Relaxed crystal structures

Tl2O3 (R-3c), relaxed in r2SCAN:
{"group": "R-3c", "cell": {"a": 5.781, "c": 14.917}, "sites": [["Tl", "12c", 0, 0, 0.1384], ["O", "18e", 0.2927, 0, 0.25]]}

Tl2Ba2O5 (Ima2), relaxed in r2SCAN:
{"group": "Ima2", "cell": {"a": 17.178, "b": 6.289, "c": 6.078}, "sites": [["Ba", "8c", 0.1097, 0.016, 0.5], ["Tl", "4a", 0, 0, 0.0059], ["Tl", "4b", 0.25, 0.946, 0.9796], ["O", "8c", 0.9889, 0.2557, 0.2506], ["O", "8c", 0.1373, 0.0653, 0.0411], ["O", "4b", 0.25, 0.8818, 0.6172]]}

Tl2Ra2O5 (Ima2), relaxed in r2SCAN:
{"group": "Ima2", "cell": {"a": 17.624, "b": 6.308, "c": 6.158}, "sites": [["Ra", "8c", 0.1111, 0.0109, 0.5], ["Tl", "4a", 0, 0, 0.0037], ["Tl", "4b", 0.25, 0.948, 0.9821], ["O", "8c", 0.9929, 0.255, 0.2487], ["O", "8c", 0.137, 0.052, 0.0279], ["O", "4b", 0.25, 0.8732, 0.6288]]}

CsTl2LaO5 (P4/mmm), relaxed in r2SCAN:
{"group": "P4/mmm", "cell": {"a": 4.245, "c": 8.672}, "sites": [["Cs", "1a", 0, 0, 0], ["La", "1b", 0, 0, 0.5], ["Tl", "2h", 0.5, 0.5, 0.2476], ["O", "1c", 0.5, 0.5, 0], ["O", "4i", 0, 0.5, 0.3323]]}

Tl2Ra2O5 (Pbam), relaxed in r2SCAN:
{"group": "Pbam", "cell": {"a": 6.222, "b": 12.228, "c": 4.319}, "sites": [["Ra", "4h", 0.2771, 0.3709, 0.5], ["Tl", "4g", 0.2576, 0.1265, 0], ["O", "4h", 0.3147, 0.0961, 0.5], ["O", "4g", 0.0508, 0.2732, 0], ["O", "2a", 0, 0, 0]]}

TlAcO3 (Pnma), relaxed in r2SCAN:
{"group": "Pnma", "cell": {"a": 6.273, "b": 8.549, "c": 5.95}, "sites": [["Ac", "4c", 0.0618, 0.25, 0.9829], ["Tl", "4b", 0, 0, 0.5], ["O", "4c", 0.4502, 0.25, 0.1176], ["O", "8d", 0.3064, 0.0609, 0.6938]]}

Tl2RaBaO5 (Cc), relaxed in r2SCAN:
{"group": "Ia", "cell": {"a": 17.505, "b": 6.321, "c": 6.112, "beta": 90.2}, "sites": [["Ba", "4a", 0.1083, 0.0169, 0.5], ["Ra", "4a", 0.8857, 0.9877, 0.5035], ["Tl", "4a", 0.0006, -0.0006, 0.0059], ["Tl", "4a", 0.2462, 0.9478, 0.9838], ["O", "4a", 0.9919, 0.2747, 0.2627], ["O", "4a", 0.009, 0.765, 0.2408], ["O", "4a", 0.1365, 0.069, 0.0463], ["O", "4a", 0.86, 0.9495, 0.0296], ["O", "4a", 0.2435, 0.8775, 0.6243]]}

Tl2Ba2O5 (Cc), relaxed in r2SCAN:
{"group": "Ia", "cell": {"a": 17.268, "b": 6.313, "c": 6.063, "beta": 90.06}, "sites": [["Ba", "4a", 0.1083, 0.0168, 0.5], ["Ba", "4a", 0.8871, 0.9826, 0.4991], ["Tl", "4a", -0.0022, -0.0004, 0.0049], ["Tl", "4a", 0.2478, 0.9469, 0.9796], ["O", "4a", 0.9866, 0.2754, 0.2569], ["O", "4a", 0.0089, 0.7653, 0.244], ["O", "4a", 0.1358, 0.0674, 0.0361], ["O", "4a", 0.8596, 0.9341, 0.0434], ["O", "4a", 0.2477, 0.881, 0.6156]]}

Tl2Ra2O5 (Cc), relaxed in r2SCAN:
{"group": "Ia", "cell": {"a": 17.742, "b": 6.336, "c": 6.153, "beta": 90.07}, "sites": [["Ra", "4a", 0.1115, 0.0118, 0.5], ["Ra", "4a", 0.8872, 0.9881, 0.5001], ["Tl", "4a", -0.0006, -0.0006, 0.0032], ["Tl", "4a", 0.2494, 0.9492, 0.9825], ["O", "4a", 0.9921, 0.275, 0.2633], ["O", "4a", 0.0067, 0.7663, 0.2354], ["O", "4a", 0.1376, 0.0543, 0.0256], ["O", "4a", 0.8611, 0.9467, 0.0312], ["O", "4a", 0.2494, 0.8728, 0.6274]]}

Tl2Ra2O5 (Cc), relaxed in PBE:
{"group": "Ia", "cell": {"a": 17.739, "b": 6.497, "c": 6.232, "beta": 90.07}, "sites": [["Ra", "4a", 0.1115, 0.0183, 0.5], ["Ra", "4a", 0.8871, 0.9817, 0.4999], ["Tl", "4a", -0.0006, -0.0011, 0.005], ["Tl", "4a", 0.2494, 0.9434, 0.9835], ["O", "4a", 0.9904, 0.2821, 0.2627], ["O", "4a", 0.0084, 0.7718, 0.2398], ["O", "4a", 0.1392, 0.0663, 0.038], ["O", "4a", 0.8595, 0.9353, 0.045], ["O", "4a", 0.2493, 0.8748, 0.627]]}
